Relaxed structures: Fm-3m CaTe(100) on Fd-3m Si(110)

6 cells of CaTe(100) on 6 of Si(110), with [011] along [1-1-1]; the film is strained by +4.6% and −1.4% in the plane and −0.4% along its normal. The learned potential PET-MAD placed the film on the substrate, for up to three pairs of terminations. DFT then relaxed up to 6 Å on each side of the interface, with the rest of the substrate held and the rest of the film rigid, and the same atoms of each slab alone.

The interface (36 Ca, 12 H, 144 Si and 36 Te atoms), relaxed in r2SCAN+rVV10:
228
Lattice="7.6806 5.431 0 -7.6806 10.862 0 0 0 56" pbc="T T F"
H 0.008 2.223 7.561
H -1.909 4.58 7.561
H 1.932 4.58 7.561
H 5.772 4.58 7.561
H -3.832 7.654 7.561
H 0.008 7.654 7.561
H 3.848 7.654 7.561
H -5.749 10.012 7.561
H -1.909 10.011 7.561
H 1.932 10.011 7.561
H -3.832 13.085 7.561
H 0.008 13.085 7.561
Si 0.008 1.355 8.777
Si -1.913 5.451 8.776
Si 1.927 5.451 8.776
Si 5.768 5.451 8.776
Si -3.832 6.786 8.777
Si 0.008 6.786 8.777
Si 3.849 6.786 8.777
Si -5.753 10.882 8.776
Si -1.913 10.882 8.776
Si 1.928 10.882 8.776
Si -3.832 12.217 8.777
Si 0.008 12.217 8.777
Si 0.006 2.723 10.677
Si 3.846 2.723 10.677
Si -1.913 4.077 10.675
Si 1.927 4.077 10.675
Si 5.767 4.077 10.675
Si -3.834 8.154 10.677
Si 0.006 8.154 10.677
Si 3.846 8.154 10.677
Si -5.754 9.508 10.675
Si -1.914 9.508 10.675
Si 1.927 9.508 10.675
Si 0.006 13.585 10.677
Si 0.004 1.359 12.589
Si -1.918 5.435 12.591
Si 1.922 5.435 12.591
Si 5.763 5.435 12.591
Si -3.836 6.79 12.589
Si 0.004 6.79 12.589
Si 3.844 6.79 12.589
Si -5.758 10.866 12.591
Si -1.918 10.866 12.591
Si 1.922 10.866 12.591
Si -3.836 12.221 12.589
Si 0.004 12.221 12.589
Si 0 2.716 14.504
Si 3.84 2.716 14.504
Si -1.92 4.073 14.504
Si 1.92 4.073 14.504
Si 5.76 4.073 14.504
Si -3.84 8.147 14.504
Si 0 8.146 14.504
Si 3.84 8.146 14.504
Si -5.76 9.504 14.504
Si -1.92 9.504 14.504
Si 1.92 9.504 14.504
Si 0 13.578 14.504
Si 0 1.358 16.424
Si -1.92 5.431 16.424
Si 1.92 5.431 16.424
Si 5.76 5.431 16.424
Si -3.84 6.789 16.424
Si 0 6.789 16.424
Si 3.84 6.789 16.424
Si -5.76 10.862 16.424
Si -1.92 10.862 16.424
Si 1.92 10.862 16.424
Si -3.84 12.22 16.424
Si 0 12.22 16.424
Si 0 2.716 18.344
Si 3.84 2.715 18.344
Si -1.92 4.073 18.344
Si 1.92 4.073 18.344
Si 5.76 4.073 18.344
Si -3.84 8.147 18.344
Si 0 8.146 18.344
Si 3.84 8.146 18.344
Si -5.76 9.504 18.344
Si -1.92 9.504 18.344
Si 1.92 9.504 18.344
Si 0 13.578 18.344
Si 0 1.358 20.264
Si -1.92 5.431 20.264
Si 1.92 5.431 20.264
Si 5.76 5.431 20.264
Si -3.84 6.789 20.264
Si 0 6.789 20.264
Si 3.84 6.789 20.264
Si -5.76 10.862 20.264
Si -1.92 10.862 20.264
Si 1.92 10.862 20.264
Si -3.84 12.22 20.264
Si 0 12.22 20.264
Si 0 2.716 22.184
Si 3.84 2.715 22.184
Si -1.92 4.073 22.184
Si 1.92 4.073 22.184
Si 5.76 4.073 22.184
Si -3.84 8.147 22.184
Si 0 8.146 22.184
Si 3.84 8.146 22.184
Si -5.76 9.504 22.184
Si -1.92 9.504 22.184
Si 1.92 9.504 22.184
Si 0 13.578 22.184
Si 0 1.358 24.105
Si -1.92 5.431 24.105
Si 1.92 5.431 24.105
Si 5.76 5.431 24.105
Si -3.84 6.789 24.105
Si 0 6.789 24.105
Si 3.84 6.789 24.105
Si -5.76 10.862 24.105
Si -1.92 10.862 24.105
Si 1.92 10.862 24.105
Si -3.84 12.22 24.105
Si 0 12.22 24.105
Si 0.017 2.706 26.033
Si -1.913 4.063 26.014
Si 5.741 4.089 26.026
Si 3.844 8.15 26.016
Si -3.863 8.155 26.005
Si -1.931 9.467 26
Si 1.929 9.5 26.024
Si -0.025 13.591 25.99
Si 3.82 2.716 26.059
Si 1.915 4.093 26.057
Si 0.013 8.13 26.068
Si -5.78 9.509 26.061
Si -1.926 5.394 27.935
Si 5.784 5.437 27.942
Si -3.845 6.761 27.911
Si -1.98 10.851 27.862
Si 1.889 10.884 27.908
Si -0.055 12.206 27.859
Si 0.008 1.381 27.971
Si 1.955 5.46 28.006
Si -0.018 6.745 28.028
Si 3.871 6.802 27.967
Si -5.794 10.828 28.049
Si -3.881 12.186 27.998
Si 3.859 8.581 29.458
Si -3.798 8.396 29.567
Si -0.064 8.378 29.74
Si 1.943 3.964 29.835
Si -3.675 13.65 29.844
Si -0.036 2.706 29.881
Si 5.879 4.156 29.875
Si -5.971 9.255 29.885
Si 1.85 9.712 29.947
Si -0.165 13.32 29.872
Si -1.835 4.223 29.965
Si -1.941 9.757 29.96
Te 2.065 5.288 32.145
Ca 0.235 11.61 32.211
Te -3.224 12.587 32.293
Te -6.555 9.951 32.394
Ca 1.269 2.16 32.552
Ca 5.376 4.804 32.633
Ca -1.254 5.449 32.608
Te -4.235 6.367 32.568
Te -0.312 8.416 32.555
Ca 2.9 8.605 32.558
Ca -3.46 9.391 32.591
Te 5.828 7.798 32.89
Te 0.156 11.951 35.554
Te 1.486 2.011 35.719
Te 5.326 4.674 35.746
Ca 2.109 5.164 35.703
Ca -4.287 6.12 35.679
Te 2.721 8.336 35.726
Ca -0.422 8.768 35.747
Te -3.596 9.307 35.729
Ca -6.795 9.675 35.669
Ca -3.022 12.445 35.7
Te -1.063 5.617 35.756
Ca 5.939 7.879 35.84
Ca 1.478 2.005 38.873
Te -1.722 2.457 38.873
Ca 5.318 4.72 38.873
Te 2.118 5.173 38.873
Ca -1.082 5.625 38.873
Te -4.282 6.078 38.873
Ca 2.758 8.341 38.873
Te -0.442 8.793 38.873
Ca -3.642 9.246 38.873
Te -6.842 9.699 38.873
Ca 0.198 11.961 38.873
Te -3.002 12.414 38.873
Te 1.478 2.005 42.041
Ca -1.722 2.457 42.041
Te 5.318 4.72 42.041
Ca 2.118 5.173 42.041
Te -1.082 5.625 42.041
Ca -4.282 6.078 42.041
Te 2.758 8.341 42.041
Ca -0.442 8.793 42.041
Te -3.642 9.246 42.041
Ca -6.842 9.699 42.041
Te 0.198 11.961 42.041
Ca -3.002 12.414 42.041
Ca 1.49 2.009 45.228
Te -1.715 2.46 45.18
Ca 5.33 4.724 45.228
Te 2.126 5.176 45.18
Ca -1.07 5.63 45.228
Te -4.275 6.081 45.18
Ca 2.77 8.345 45.228
Te -0.435 8.796 45.18
Ca -3.63 9.25 45.228
Te -6.835 9.701 45.18
Ca 0.21 11.966 45.228
Te -2.995 12.417 45.18
Ca -1.717 2.456 48.259
Ca 2.124 5.171 48.259
Ca -4.277 6.077 48.259
Ca -0.437 8.792 48.259
Ca -6.837 9.697 48.259
Ca -2.997 12.413 48.259
Te 1.48 2.002 48.418
Te 5.32 4.718 48.418
Te -1.08 5.623 48.418
Te 2.76 8.338 48.418
Te -3.641 9.243 48.418
Te 0.2 11.959 48.418

The strained slab of Fm-3m CaTe(100) alone (36 Ca and 36 Te atoms), relaxed in r2SCAN+rVV10:
72
Lattice="7.6806 5.431 0 -7.6806 10.862 0 0 0 30.24" pbc="T T F"
Te 2.078 5.046 7.161
Te 5.915 7.761 7.162
Te -0.484 8.667 7.165
Te 3.358 11.382 7.161
Te -3.044 12.287 7.163
Te 0.798 15.002 7.161
Ca 1.439 1.877 7.323
Ca 5.28 4.592 7.324
Ca -1.123 5.496 7.324
Ca 2.718 8.211 7.322
Ca -3.682 9.118 7.324
Ca 0.158 11.833 7.323
Ca 2.075 5.043 10.346
Ca 5.915 7.761 10.347
Ca -0.483 8.667 10.345
Ca 3.355 11.379 10.346
Ca -3.047 12.285 10.346
Ca 0.795 15.001 10.346
Te 1.433 1.877 10.398
Te 5.275 4.593 10.399
Te -1.125 5.498 10.397
Te 2.714 8.213 10.397
Te -3.687 9.118 10.398
Te 0.154 11.835 10.397
Ca 1.431 1.877 13.535
Ca 5.271 4.592 13.535
Te 2.071 5.045 13.535
Ca -1.129 5.497 13.535
Te 5.911 7.76 13.535
Ca 2.711 8.213 13.535
Te -0.489 8.665 13.535
Ca -3.69 9.118 13.535
Te 3.351 11.381 13.535
Ca 0.151 11.834 13.535
Te -3.05 12.286 13.535
Te 0.791 15.002 13.535
Te 1.431 1.877 16.703
Te 5.271 4.592 16.703
Ca 2.071 5.045 16.703
Te -1.129 5.497 16.703
Ca 5.911 7.76 16.703
Te 2.711 8.213 16.703
Ca -0.489 8.665 16.703
Te -3.69 9.118 16.703
Ca 3.351 11.381 16.703
Te 0.151 11.834 16.703
Ca -3.05 12.286 16.703
Ca 0.791 15.002 16.703
Te 2.078 5.048 19.842
Te 5.919 7.763 19.842
Te -0.482 8.668 19.842
Te 3.358 11.384 19.842
Te -3.042 12.289 19.842
Te 0.798 15.004 19.842
Ca 1.443 1.881 19.89
Ca 5.283 4.597 19.89
Ca -1.118 5.502 19.89
Ca 2.723 8.217 19.89
Ca -3.678 9.122 19.89
Ca 0.163 11.838 19.89
Ca 2.076 5.044 22.921
Ca 5.917 7.759 22.921
Ca -0.484 8.664 22.921
Ca 3.356 11.38 22.921
Ca -3.044 12.285 22.921
Ca 0.796 15.001 22.921
Te 1.433 1.874 23.079
Te 5.273 4.59 23.079
Te -1.128 5.495 23.079
Te 2.713 8.21 23.079
Te -3.688 9.116 23.079
Te 0.152 11.831 23.079
